Relaxed structures: Sr2Ti3O8

In Sr2Ti3O8, one Ti atom in 6 (site 2 of 2) was replaced by Sc, In or Ta. All runs used one cell of 26 atoms, in which the atoms and the lattice relaxed.

Sr2Ti3O8 (C2/m), relaxed in r2SCAN:
{"group": "C2/m", "cell": {"a": 11.722, "b": 6.138, "c": 5.12, "beta": 110.06}, "sites": [["O", "4i", 0.0948, 0, 0.3994], ["O", "4i", 0.1012, 0.5, 0.4683], ["O", "8j", 0.0962, 0.2175, 0.886], ["Sr", "4i", 0.2242, 0.5, 0.168], ["Ti", "2a", 0, 0, 0], ["Ti", "4h", 0, 0.2652, 0.5]]}

Sr2Ti3O8 (C2/m), relaxed in PBEsol:
{"group": "C2/m", "cell": {"a": 11.636, "b": 6.111, "c": 5.098, "beta": 110.02}, "sites": [["O", "4i", 0.0952, 0, 0.4], ["O", "4i", 0.1015, 0.5, 0.4668], ["O", "8j", 0.0972, 0.2177, 0.8869], ["Sr", "4i", 0.2246, 0.5, 0.1678], ["Ti", "2a", 0, 0, 0], ["Ti", "4h", 0, 0.2651, 0.5]]}

Sc substituting for Ti (site 2 of 2) in Sr2Ti3O8 (C2/m), 1 in 6, spin-polarized, relaxed in r2SCAN:
26
Lattice="0 -6.2041 0 -5.9 3.102 0.0156 3.5844 0 -9.6806" pbc="T T T"
O 2.202 -4.944 -9.266
O 2.222 -1.309 -9.142
Sr -0.002 -0.015 -8.841
O -1.883 -3.106 -7.779
O -1.929 0.137 -7.364
Sc 2.688 -4.597 -7.26
Ti 2.688 -1.644 -7.26
O 1.406 -2.965 -7.141
O 1.36 -0.004 -6.726
Sr -0.521 -3.117 -5.664
O -2.745 1.793 -5.363
O -2.725 -1.842 -5.239
Ti 1.742 -0.01 -4.84
O 0.475 -4.858 -4.275
O 0.441 -1.358 -4.298
Sr -1.764 0.007 -4.003
O -3.727 -3.212 -2.87
O -3.754 -0.023 -2.564
Ti 0.896 -4.461 -2.42
Ti 0.896 -1.548 -2.42
O -0.353 -3.125 -2.261
O -0.381 -0.11 -1.955
Sr -2.344 -3.095 -0.822
O -4.583 -1.756 -0.55
O -4.549 1.744 -0.527
Ti -5.85 -3.112 0.015

Sc substituting for Ti (site 2 of 2) in Sr2Ti3O8 (C2/m), 1 in 6, spin-polarized, relaxed in PBEsol:
26
Lattice="0 -6.2059 0 -5.832 3.103 0.0116 3.5367 0 -9.6097" pbc="T T T"
Ti 3.524 -0.006 -9.605
O 2.17 -4.922 -9.198
O 2.191 -1.332 -9.086
Sr 0.006 -0.015 -8.798
O -1.87 -3.108 -7.717
O -1.897 0.136 -7.322
Sc 2.653 -4.584 -7.207
Ti 2.653 -1.649 -7.207
O 1.37 -2.967 -7.081
O 1.343 -0.005 -6.686
Sr -0.533 -3.118 -5.605
O -2.718 1.771 -5.317
O -2.697 -1.819 -5.205
Ti -4.051 3.097 -4.798
O 0.424 -1.352 -4.261
O 0.45 -4.869 -4.239
Sr -1.736 0.004 -3.996
O -3.674 -3.198 -2.846
O -3.708 -0.018 -2.56
Ti 0.884 -4.481 -2.402
Ti 0.884 -1.571 -2.402
O -0.356 -3.121 -2.233
O -0.39 -0.095 -1.947
Sr -2.328 -3.099 -0.797
O -4.514 -1.766 -0.554
O -4.487 1.75 -0.532

In substituting for Ti (site 2 of 2) in Sr2Ti3O8 (C2/m), 1 in 6, spin-polarized, relaxed in r2SCAN:
26
Lattice="0.0114 -6.2347 0.0199 -5.9525 3.1276 0.0245 3.6439 0.0237 -9.6898" pbc="T T T"
O 2.239 -4.903 -9.295
O 2.297 -1.345 -9.129
Sr -0.001 0.024 -8.809
O -1.863 -3.122 -7.784
Ti 2.733 -1.583 -7.293
In -3.192 -1.457 -7.201
O -1.854 0.248 -7.185
O 1.461 -2.904 -7.055
O 1.393 -0.036 -6.73
Sr -0.471 -3.139 -5.688
O -2.718 1.99 -5.287
O -2.687 -1.94 -5.139
Ti 1.618 -0.048 -4.781
O 0.461 -4.878 -4.274
O 0.424 -1.372 -4.307
Sr -1.769 0.048 -4.035
O -3.85 -3.146 -2.82
O -3.767 0.003 -2.581
Ti -4.949 -1.344 -2.376
Ti 0.832 -1.577 -2.315
O -0.317 -3.15 -2.229
O -0.482 -0.208 -1.931
Sr -2.368 -3.093 -0.826
O -4.651 -1.754 -0.549
O -4.599 1.763 -0.53
Ti -0.091 0.03 -0.015

In substituting for Ti (site 2 of 2) in Sr2Ti3O8 (C2/m), 1 in 6, spin-polarized, relaxed in PBEsol:
26
Lattice="0.0127 -6.2906 0.0214 -5.8365 3.1571 0.0073 3.5461 0.0254 -9.6115" pbc="T T T"
O 2.169 -4.972 -9.222
O 2.165 -1.312 -9.061
Sr -0.01 0.025 -8.805
O -1.854 -3.188 -7.693
O -1.873 0.242 -7.278
In 2.657 -4.621 -7.174
Ti 2.626 -1.584 -7.186
O 1.335 -2.931 -7.059
O 1.323 -0.049 -6.671
Sr -0.533 -3.142 -5.558
O -2.721 1.86 -5.28
O -2.681 -1.822 -5.128
Ti -4.067 3.148 -4.705
O 0.458 -4.92 -4.211
O 0.442 -1.356 -4.237
Sr -1.722 0.053 -4.019
O -3.705 -3.136 -2.796
O -3.684 0.025 -2.542
Ti 0.786 -1.614 -2.363
Ti -4.844 -1.344 -2.389
O -0.333 -3.167 -2.216
O -0.487 -0.237 -1.911
Sr -2.328 -3.13 -0.762
O -4.561 -1.779 -0.552
O -4.498 1.803 -0.527
Ti -0.034 -0.036 -0.034

Ta substituting for Ti (site 2 of 2) in Sr2Ti3O8 (C2/m), 1 in 6, spin-polarized, relaxed in r2SCAN:
26
Lattice="0 -6.2064 0 -5.8822 3.1032 0.0034 3.5536 0 -9.6507" pbc="T T T"
O 2.194 -4.859 -9.133
O 2.226 -1.334 -9.115
Sr 0.004 -0.019 -8.86
O -1.925 -3.037 -7.727
O -1.917 -0.025 -7.378
Ta 2.665 -4.547 -7.238
Ti 2.665 -1.569 -7.238
O 1.365 -3.128 -7.095
O 1.373 0.066 -6.746
Sr -0.556 -3.122 -5.613
O -2.778 1.769 -5.358
O -2.746 -1.756 -5.34
Ti -4.112 3.063 -4.756
O 0.45 -4.873 -4.272
O 0.444 -1.355 -4.273
Sr -1.76 0.013 -4.009
O -3.697 -3.096 -2.891
O -3.739 -0.003 -2.567
Ti 0.888 -4.574 -2.413
Ti 0.888 -1.704 -2.413
O -0.367 -3.106 -2.255
O -0.408 0.007 -1.931
Sr -2.345 -3.091 -0.813
O -4.555 -1.769 -0.55
O -4.55 1.748 -0.549
Ti 0.007 -0.041 -0.065

Ta substituting for Ti (site 2 of 2) in Sr2Ti3O8 (C2/m), 1 in 6, spin-polarized, relaxed in PBEsol:
26
Lattice="0 -6.1551 0 -5.8375 3.0775 -0.0051 3.5127 0 -9.6383" pbc="T T T"
O 2.152 -4.81 -9.117
O 2.179 -1.328 -9.089
Sr 0.001 -0.019 -8.869
O -1.921 -3.029 -7.7
O -1.93 0.023 -7.411
Ta 2.634 -4.529 -7.229
Ti 2.634 -1.563 -7.229
O 1.361 -3.054 -7.052
O 1.353 0.049 -6.763
Sr -0.569 -3.097 -5.593
O -2.748 1.75 -5.374
O -2.721 -1.733 -5.346
Ti -4.097 3.031 -4.738
O 0.428 -4.837 -4.28
O 0.41 -1.344 -4.279
Sr -1.751 0.015 -3.998
O -3.666 -3.08 -2.893
O -3.699 -0.011 -2.564
Ti 0.878 -4.534 -2.41
Ti 0.878 -1.685 -2.41
O -0.382 -3.088 -2.26
O -0.416 -0.002 -1.932
Sr -2.33 -3.063 -0.827
O -4.509 -1.759 -0.544
O -4.491 1.734 -0.546
Ti 0.016 -0.047 -0.086
